Relaxed structures: Im-3m W(100) on Fm-3m TaN(100)

1 cell of W(100) on 1 of TaN(100), with [010] along [011]; the film is strained by −1.8% and −1.8% in the plane and +1.4% along its normal. The learned potential PET-MAD placed the film on the substrate, for up to three pairs of terminations. DFT then relaxed up to 6 Å on each side of the interface, with the rest of the substrate held and the rest of the film rigid, and the same atoms of each slab alone.

The strained slab of Im-3m W(100) alone (W8), relaxed in r2SCAN+rVV10:
8
Lattice="3.1032 0 0 0 3.1032 0 0 0 24" pbc="T T F"
W 1.275 1.503 6.551
W 2.826 3.055 7.986
W 1.274 1.503 9.609
W 2.825 3.055 11.202
W 1.274 1.503 12.807
W 2.826 3.055 14.378
W 1.276 1.504 16.036
W 2.832 3.054 17.478
